Crystal record: BaSrPtCl (P21/m)

This crystal was built from Sr2PtI (P21/m; itself a constructed crystal) by replacing 50% of the Sr by Ba in an ordered pattern, then replacing I by Cl.

Structure relaxed by r2SCAN in our DFT code. Relaxed separately: the hybrid HSE06 (our DFT code), PBEsol (our DFT code) and the machine-learned potential MACE-MPA-0.

Computing times, on virtual CPUs of a shared AMD EPYC server
Method | k-points | One run
r2SCAN (our DFT code) | 6×8×4 | 97 s on 1 CPU
PBEsol (our DFT code) | 6×8×4 | 68 s on 1 CPU
OFR2 (VASP) | 6×8×4 | not given
r2SCAN+SOC (our DFT code) | 6×8×4 | 2 min on 2 CPUs
HSE06 (our DFT code) | 5×7×3 | 52 s on 4 CPUs
MACE-MPA-0 | n/a | under 1 s on 1 CPU
One run is the wall time to compute the 8-atom cell from scratch, at fixed geometry with those k-points, plus any analysis of its bands, orbitals and charges, which differs between methods.

HSE06 tends to make a metal's bands too wide and its moments too large, so a GGA is often nearer to measurement. The density of states is a broadened average over interpolated bands, and can be 20% or more from the value at the Fermi level itself. The k-mesh alone can make changes of about 3% in the density of states, so its trend here is hardly resolved.

data_BaSrPtCl
_symmetry_space_group_name_H-M 'P21/m'
_symmetry_Int_Tables_number 11
_cell_length_a 6.268
_cell_length_b 4.522
_cell_length_c 8.84
_cell_angle_alpha 90
_cell_angle_beta 99.53
_cell_angle_gamma 90
loop_
_atom_site_label
_atom_site_fract_x
_atom_site_fract_y
_atom_site_fract_z
Sr1 0.1841 0.75 0.1378
Ba1 0.7036 0.25 0.2957
Cl1 0.2308 0.25 0.4121
Pt1 0.6617 0.75 0.0526

At 0 K, r2SCAN finds no imaginary vibration at the zone centre.

Property | Method and value
Formation energy (eV/atom) | r2SCAN gives −1.562, HSE06 gives −1.470, PBEsol gives −1.379, MACE-MPA-0 gives −1.407
Volume per atom (Å³) | r2SCAN gives 30.89, HSE06 gives 31.36, PBEsol gives 29.54, MACE-MPA-0 gives 31.53
Bulk modulus (GPa) | HSE06 gives 32, PBEsol gives 35, MACE-MPA-0 gives 24
Density of states at E_F (states/eV per atom) | r2SCAN gives 0.38, HSE06 gives 0.29, PBEsol gives 0.38
Shear modulus (GPa) | HSE06 gives 13, PBEsol gives 15, MACE-MPA-0 gives 11
Debye temperature from elasticity (K) | HSE06 gives 154, PBEsol gives 163, MACE-MPA-0 gives 143

It has no band gap in r2SCAN. It has none in HSE06 either.